Relaxed structures: Fm-3m Ag(100) on Ima2 Ba2In2O5(100)

9 cells of Ag(100) on 2 of Ba2In2O5(100), with [01-1] along [01-1]; the film is strained by −0.2% and −2.7% in the plane and +2.1% along its normal. The learned potential PET-MAD placed the film on the substrate, for up to three pairs of terminations. DFT then relaxed up to 6 Å on each side of the interface, with the rest of the substrate held and the rest of the film rigid, and the same atoms of each slab alone.

The strained slab of Fm-3m Ag(100) alone (Ag54), relaxed in r2SCAN+rVV10:
54
Lattice="5.9602 6.109 0 -5.9602 6.109 0 0 0 24" pbc="T T F"
Ag -0.114 1.595 6.855
Ag -2.101 3.632 6.855
Ag 1.873 3.632 6.855
Ag -4.088 5.668 6.855
Ag -0.114 5.668 6.855
Ag 3.86 5.668 6.855
Ag -2.101 7.704 6.855
Ag 1.873 7.704 6.855
Ag -0.114 9.741 6.855
Ag -0.113 3.631 8.88
Ag -2.1 5.668 8.88
Ag 1.873 5.668 8.88
Ag -4.087 7.704 8.88
Ag -0.113 7.704 8.88
Ag 3.86 7.704 8.88
Ag -2.1 9.741 8.88
Ag 1.873 9.741 8.88
Ag -0.114 11.777 8.88
Ag -0.113 1.595 10.948
Ag -2.099 3.631 10.948
Ag 1.874 3.631 10.948
Ag -4.086 5.668 10.948
Ag -0.113 5.668 10.948
Ag 3.861 5.668 10.948
Ag -2.099 7.704 10.948
Ag 1.874 7.704 10.948
Ag -0.113 9.741 10.948
Ag -0.112 3.632 13.042
Ag -2.098 5.668 13.042
Ag 1.875 5.668 13.042
Ag -4.085 7.704 13.042
Ag -0.112 7.705 13.042
Ag 3.862 7.705 13.042
Ag -2.098 9.741 13.042
Ag 1.875 9.741 13.042
Ag -0.112 11.777 13.042
Ag -0.116 1.592 15.133
Ag -2.103 3.628 15.133
Ag 1.87 3.628 15.133
Ag -4.09 5.664 15.133
Ag -0.116 5.664 15.133
Ag 3.857 5.664 15.133
Ag -2.103 7.701 15.133
Ag 1.87 7.701 15.133
Ag -0.116 9.737 15.133
Ag -0.117 3.629 17.185
Ag -2.104 5.666 17.185
Ag 1.87 5.666 17.185
Ag -4.091 7.702 17.185
Ag -0.117 7.702 17.185
Ag 3.856 7.702 17.185
Ag -2.104 9.738 17.185
Ag 1.87 9.738 17.185
Ag -0.117 11.775 17.185
